Relaxed surfaces of Mg2ScNi (Pmmm)

Miller indices refer to the conventional cell with roughly a = 3.4 Å, b = 24.8 Å, c = 3.7 Å. A slab's termination, or an adsorbate's site, needn't be the most stable one. Unless it was free, the lattice is the bulk crystal's, which may come from another functional.

A (010) slab (8 Mg, 4 Ni and 4 Sc atoms), relaxed in RPBE with the first 8 atoms held:
16
Lattice="3.454 0 0 0 3.8203 0 0 0 37.9584" pbc="T T F"
Mg 1.727 0 6.134
Mg 0 1.91 7.926
Mg 1.727 0 9.786
Sc 0 1.91 11.821
Ni 1.727 0 12.511
Ni 1.727 1.91 14.082
Sc 0 0 14.769
Mg 1.727 1.91 16.812
Mg 0 0 18.654
Mg 1.727 1.91 20.496
Sc 0 0 22.54
Ni 1.727 1.91 23.223
Ni 1.727 0 24.786
Sc 0 1.91 25.473
Mg 1.727 0 27.526
Mg 0 1.91 29.314

A (010) slab with H added as an adsorbate (1 H, 32 Mg, 16 Ni and 16 Sc atoms), relaxed in RPBE with the first 32 atoms held:
65
Lattice="0 7.6405 0 -6.908 -3.8203 0 0 0 37.9584" pbc="T T F"
Mg -3.454 -1.91 6.18
Mg -3.454 1.91 6.18
Mg 0 1.91 6.18
Mg 0 5.73 6.18
Mg -5.181 0 7.969
Mg -1.727 0 7.969
Mg -5.181 3.82 7.969
Mg -1.727 3.82 7.969
Sc -3.454 -1.91 10.018
Sc -3.454 1.91 10.018
Sc 0 1.91 10.018
Sc 0 5.73 10.018
Ni -5.181 0 10.709
Ni -1.727 0 10.709
Ni -5.181 3.82 10.709
Ni -1.727 3.82 10.709
Ni -5.181 -1.91 12.28
Ni -5.181 1.91 12.28
Ni -1.727 1.91 12.28
Ni -1.727 5.73 12.28
Sc -3.454 0 12.967
Sc 0 0 12.967
Sc -3.454 3.82 12.967
Sc 0 3.82 12.967
Mg -5.181 -1.91 15.01
Mg -5.181 1.91 15.01
Mg -1.727 1.91 15.01
Mg -1.727 5.73 15.01
Mg -3.454 0 16.828
Mg 0 0 16.828
Mg -3.454 3.82 16.828
Mg 0 3.82 16.828
Mg -5.184 -1.911 18.633
Mg -5.184 1.911 18.633
Mg -1.725 1.91 18.633
Mg -1.725 5.731 18.633
Sc -3.445 0.001 20.664
Sc -0.001 0 20.689
Sc -3.463 3.821 20.664
Sc 0 3.821 20.676
Ni -5.174 -1.902 21.356
Ni -5.174 1.903 21.356
Ni -1.734 1.919 21.356
Ni -1.735 5.723 21.356
Ni -5.163 0.001 22.946
Ni -1.732 0 22.935
Ni -5.182 3.821 22.934
Ni -1.751 3.821 22.946
Sc -3.457 -1.91 23.62
Sc -3.457 1.911 23.62
Sc -0.003 1.931 23.605
Sc -0.003 5.71 23.605
Mg -5.142 0 25.642
Mg -1.77 3.82 25.642
Mg -1.73 0 25.666
Mg -5.184 3.82 25.666
Mg -0.002 1.976 27.35
Mg -0.002 5.664 27.349
Mg -3.458 -1.912 27.549
Mg -3.456 1.912 27.55
Mg -5.234 0 29.21
Mg -1.677 3.82 29.211
Mg -1.589 -0.001 29.29
Mg -5.327 3.819 29.294
H -0.006 7.635 30.383

A (010) slab with H added as an adsorbate (1 H, 32 Mg, 16 Ni and 16 Sc atoms), relaxed in RPBE with the first 32 atoms held:
65
Lattice="0 7.6405 0 -6.908 -3.8203 0 0 0 37.9584" pbc="T T F"
Mg -5.181 0 6.134
Mg -1.727 0 6.134
Mg -5.181 3.82 6.134
Mg -1.727 3.82 6.134
Mg -3.454 -1.91 7.926
Mg -3.454 1.91 7.926
Mg 0 1.91 7.926
Mg 0 5.73 7.926
Mg -5.181 0 9.786
Mg -1.727 0 9.786
Mg -5.181 3.82 9.786
Mg -1.727 3.82 9.786
Sc -3.454 -1.91 11.821
Sc -3.454 1.91 11.821
Sc 0 1.91 11.821
Sc 0 5.73 11.821
Ni -5.181 0 12.511
Ni -1.727 0 12.511
Ni -5.181 3.82 12.511
Ni -1.727 3.82 12.511
Ni -5.181 -1.91 14.082
Ni -5.181 1.91 14.082
Ni -1.727 1.91 14.082
Ni -1.727 5.73 14.082
Sc -3.454 0 14.769
Sc 0 0 14.769
Sc -3.454 3.82 14.769
Sc 0 3.82 14.769
Mg -5.181 -1.91 16.812
Mg -5.181 1.91 16.812
Mg -1.727 1.91 16.812
Mg -1.727 5.73 16.812
Mg -3.454 0 18.62
Mg 0 0 18.62
Mg -3.454 3.82 18.62
Mg 0 3.82 18.62
Mg -5.186 -1.91 20.428
Mg -5.177 1.91 20.428
Mg -1.727 1.91 20.436
Mg -1.727 5.73 20.421
Sc -6.894 0.008 22.468
Sc -3.468 -0.008 22.468
Sc -6.894 3.812 22.468
Sc -3.468 3.828 22.468
Ni -1.727 5.73 23.135
Ni -5.205 -1.91 23.155
Ni -5.157 1.91 23.155
Ni -1.727 1.91 23.163
Ni -1.727 0.01 24.689
Ni -1.727 3.81 24.689
Ni -5.181 0 24.755
Ni -5.181 3.82 24.755
Sc -3.46 -1.91 25.354
Sc -6.902 1.91 25.354
Sc -3.443 1.91 25.457
Sc -0.011 1.91 25.457
Mg -1.727 -0.093 27.392
Mg -1.727 3.913 27.392
Mg -5.181 0 27.496
Mg -5.181 3.82 27.496
Mg -3.481 -1.91 29.246
Mg -6.881 1.91 29.246
Mg -3.333 1.91 29.274
Mg -0.121 1.91 29.274
H -1.727 1.91 30.325

A (010) slab with H added as an adsorbate (1 H, 32 Mg, 16 Ni and 16 Sc atoms), relaxed in RPBE with the first 32 atoms held:
65
Lattice="0 7.6405 0 -6.908 -3.8203 0 0 0 37.9584" pbc="T T F"
Mg -5.181 0 6.134
Mg -1.727 0 6.134
Mg -5.181 3.82 6.134
Mg -1.727 3.82 6.134
Mg -3.454 -1.91 7.926
Mg -3.454 1.91 7.926
Mg 0 1.91 7.926
Mg 0 5.73 7.926
Mg -5.181 0 9.786
Mg -1.727 0 9.786
Mg -5.181 3.82 9.786
Mg -1.727 3.82 9.786
Sc -3.454 -1.91 11.821
Sc -3.454 1.91 11.821
Sc 0 1.91 11.821
Sc 0 5.73 11.821
Ni -5.181 0 12.511
Ni -1.727 0 12.511
Ni -5.181 3.82 12.511
Ni -1.727 3.82 12.511
Ni -5.181 -1.91 14.082
Ni -5.181 1.91 14.082
Ni -1.727 1.91 14.082
Ni -1.727 5.73 14.082
Sc -3.454 0 14.769
Sc 0 0 14.769
Sc -3.454 3.82 14.769
Sc 0 3.82 14.769
Mg -5.181 -1.91 16.812
Mg -5.181 1.91 16.812
Mg -1.727 1.91 16.812
Mg -1.727 5.73 16.812
Mg -3.454 0 18.621
Mg 0 0 18.62
Mg -3.454 3.82 18.62
Mg 0 3.82 18.621
Mg -5.181 -1.91 20.427
Mg -5.181 1.91 20.427
Mg -1.727 1.91 20.425
Mg -1.727 5.73 20.425
Sc -3.449 0 22.465
Sc -0.003 0 22.465
Sc -3.451 3.82 22.465
Sc -0.005 3.82 22.465
Ni -5.181 -1.902 23.156
Ni -5.181 1.902 23.156
Ni -1.727 1.91 23.151
Ni -1.727 5.73 23.151
Ni -5.181 0 24.724
Ni -1.733 0 24.709
Ni -5.181 3.82 24.693
Ni -1.721 3.82 24.709
Sc -6.907 -1.917 25.409
Sc -6.907 1.917 25.409
Sc -3.455 1.917 25.409
Sc -3.455 5.724 25.409
Mg -1.763 0 27.426
Mg -5.181 3.82 27.392
Mg -1.691 3.82 27.426
Mg -5.181 0 27.474
Mg -0.002 1.829 29.166
Mg -3.452 1.992 29.166
Mg -3.452 5.649 29.166
Mg -0.002 5.812 29.166
H -5.181 3.82 29.419

A (010) slab with CO added as an adsorbate (1 C, 32 Mg, 16 Ni, 1 O and 16 Sc atoms), relaxed in RPBE with the first 32 atoms held:
66
Lattice="0 7.6405 0 -6.908 -3.8203 0 0 0 37.9584" pbc="T T F"
Mg -5.181 0 6.134
Mg -1.727 0 6.134
Mg -5.181 3.82 6.134
Mg -1.727 3.82 6.134
Mg -3.454 -1.91 7.926
Mg -3.454 1.91 7.926
Mg 0 1.91 7.926
Mg 0 5.73 7.926
Mg -5.181 0 9.786
Mg -1.727 0 9.786
Mg -5.181 3.82 9.786
Mg -1.727 3.82 9.786
Sc -3.454 -1.91 11.821
Sc -3.454 1.91 11.821
Sc 0 1.91 11.821
Sc 0 5.73 11.821
Ni -5.181 0 12.511
Ni -1.727 0 12.511
Ni -5.181 3.82 12.511
Ni -1.727 3.82 12.511
Ni -5.181 -1.91 14.082
Ni -5.181 1.91 14.082
Ni -1.727 1.91 14.082
Ni -1.727 5.73 14.082
Sc -3.454 0 14.769
Sc 0 0 14.769
Sc -3.454 3.82 14.769
Sc 0 3.82 14.769
Mg -5.181 -1.91 16.812
Mg -5.181 1.91 16.812
Mg -1.727 1.91 16.812
Mg -1.727 5.73 16.812
Mg -3.454 0 18.619
Mg -3.454 3.82 18.619
Mg 0 3.823 18.619
Mg 0 7.638 18.619
Mg -5.181 -1.91 20.424
Mg -5.178 1.91 20.428
Mg -1.727 1.91 20.424
Mg -1.73 5.73 20.428
Sc -3.454 0 22.474
Sc -3.454 3.82 22.474
Sc 0 3.823 22.459
Sc 0 7.638 22.459
Ni -5.194 -1.91 23.144
Ni -1.713 1.91 23.144
Ni -5.185 1.91 23.157
Ni -1.723 5.73 23.157
Ni -5.192 -0.011 24.72
Ni -1.714 0.011 24.719
Ni -5.192 3.832 24.72
Ni -1.714 3.809 24.719
Sc -6.907 -1.91 25.442
Sc -3.464 1.91 25.391
Sc -3.443 5.73 25.391
Sc 0 5.73 25.383
Mg -5.171 0.01 27.449
Mg -1.736 -0.01 27.448
Mg -5.171 3.81 27.449
Mg -1.736 3.83 27.448
Mg -3.462 1.91 29.22
Mg -0.004 1.91 29.192
Mg -3.445 5.73 29.218
Mg 0 5.73 29.218
C -6.825 -1.91 31.419
O -6.78 -1.91 32.571

A (010) slab with CO added as an adsorbate (1 C, 32 Mg, 16 Ni, 1 O and 16 Sc atoms), relaxed in RPBE with the first 32 atoms held:
66
Lattice="0 7.6405 0 -6.908 -3.8203 0 0 0 37.9584" pbc="T T F"
Mg -3.454 -1.91 6.18
Mg -3.454 1.91 6.18
Mg 0 1.91 6.18
Mg 0 5.73 6.18
Mg -5.181 0 7.969
Mg -1.727 0 7.969
Mg -5.181 3.82 7.969
Mg -1.727 3.82 7.969
Sc -3.454 -1.91 10.018
Sc -3.454 1.91 10.018
Sc 0 1.91 10.018
Sc 0 5.73 10.018
Ni -5.181 0 10.709
Ni -1.727 0 10.709
Ni -5.181 3.82 10.709
Ni -1.727 3.82 10.709
Ni -5.181 -1.91 12.28
Ni -5.181 1.91 12.28
Ni -1.727 1.91 12.28
Ni -1.727 5.73 12.28
Sc -3.454 0 12.967
Sc 0 0 12.967
Sc -3.454 3.82 12.967
Sc 0 3.82 12.967
Mg -5.181 -1.91 15.01
Mg -5.181 1.91 15.01
Mg -1.727 1.91 15.01
Mg -1.727 5.73 15.01
Mg -3.454 0 16.828
Mg 0 0 16.828
Mg -3.454 3.82 16.828
Mg 0 3.82 16.828
Mg -5.183 -1.91 18.632
Mg -5.187 1.91 18.634
Mg -1.724 1.91 18.632
Mg -1.72 5.73 18.634
Sc -6.907 -3.812 20.69
Sc -6.907 -0.005 20.689
Sc -3.452 0 20.659
Sc -3.454 3.82 20.659
Ni -5.161 -1.908 21.36
Ni -5.167 1.91 21.362
Ni -1.745 1.912 21.36
Ni -1.739 5.73 21.362
Ni -5.163 0.001 22.937
Ni -1.749 0.001 22.931
Ni -5.156 3.821 22.931
Ni -1.742 3.821 22.937
Sc -6.906 -1.907 23.606
Sc -6.906 1.919 23.596
Sc -3.454 1.906 23.646
Sc -3.451 5.727 23.646
Mg -1.744 -0.006 25.64
Mg -5.161 3.815 25.64
Mg -5.183 0.005 25.651
Mg -1.721 3.825 25.65
Mg -6.906 -1.947 27.24
Mg -6.906 1.934 27.458
Mg -3.597 1.906 27.541
Mg -3.308 5.726 27.541
Mg -5.26 -0.222 29.253
Mg -1.598 0.195 29.272
Mg -1.644 3.597 29.253
Mg -5.308 4.015 29.272
C -6.906 -2.039 29.539
O -6.906 -0.878 30.312

A (010) slab with CO added as an adsorbate (1 C, 32 Mg, 16 Ni, 1 O and 16 Sc atoms), relaxed in RPBE with the first 32 atoms held:
66
Lattice="0 7.6405 0 -6.908 -3.8203 0 0 0 37.9584" pbc="T T F"
Mg -5.181 0 6.134
Mg -1.727 0 6.134
Mg -5.181 3.82 6.134
Mg -1.727 3.82 6.134
Mg -3.454 -1.91 7.926
Mg -3.454 1.91 7.926
Mg 0 1.91 7.926
Mg 0 5.73 7.926
Mg -5.181 0 9.786
Mg -1.727 0 9.786
Mg -5.181 3.82 9.786
Mg -1.727 3.82 9.786
Sc -3.454 -1.91 11.821
Sc -3.454 1.91 11.821
Sc 0 1.91 11.821
Sc 0 5.73 11.821
Ni -5.181 0 12.511
Ni -1.727 0 12.511
Ni -5.181 3.82 12.511
Ni -1.727 3.82 12.511
Ni -5.181 -1.91 14.082
Ni -5.181 1.91 14.082
Ni -1.727 1.91 14.082
Ni -1.727 5.73 14.082
Sc -3.454 0 14.769
Sc 0 0 14.769
Sc -3.454 3.82 14.769
Sc 0 3.82 14.769
Mg -5.181 -1.91 16.812
Mg -5.181 1.91 16.812
Mg -1.727 1.91 16.812
Mg -1.727 5.73 16.812
Mg -6.907 -3.82 18.621
Mg -6.905 -0.001 18.618
Mg -3.456 0 18.621
Mg -3.457 3.82 18.618
Mg -5.18 -1.911 20.43
Mg -5.183 1.91 20.43
Mg -1.727 1.916 20.423
Mg -1.727 5.724 20.425
Sc -6.885 -0.003 22.474
Sc -3.471 0.001 22.467
Sc -6.892 3.821 22.467
Sc -3.477 3.818 22.474
Ni -1.727 1.915 23.139
Ni -1.727 5.727 23.142
Ni -5.182 -1.913 23.167
Ni -5.181 1.907 23.167
Ni -1.727 0.006 24.679
Ni -1.728 3.818 24.688
Ni -5.177 -0.001 24.791
Ni -5.186 3.819 24.791
Sc -3.446 1.908 25.407
Sc -0.009 1.908 25.407
Sc -3.442 5.729 25.388
Sc -0.013 5.729 25.389
Mg -1.728 -0.035 27.314
Mg -1.727 3.854 27.449
Mg -5.322 0.008 27.53
Mg -5.039 3.828 27.53
Mg -3.333 -1.708 29.305
Mg -3.38 1.741 29.292
Mg -0.074 1.741 29.292
Mg -0.121 5.933 29.304
C -1.727 -0.091 29.588
O -1.727 1.046 30.365
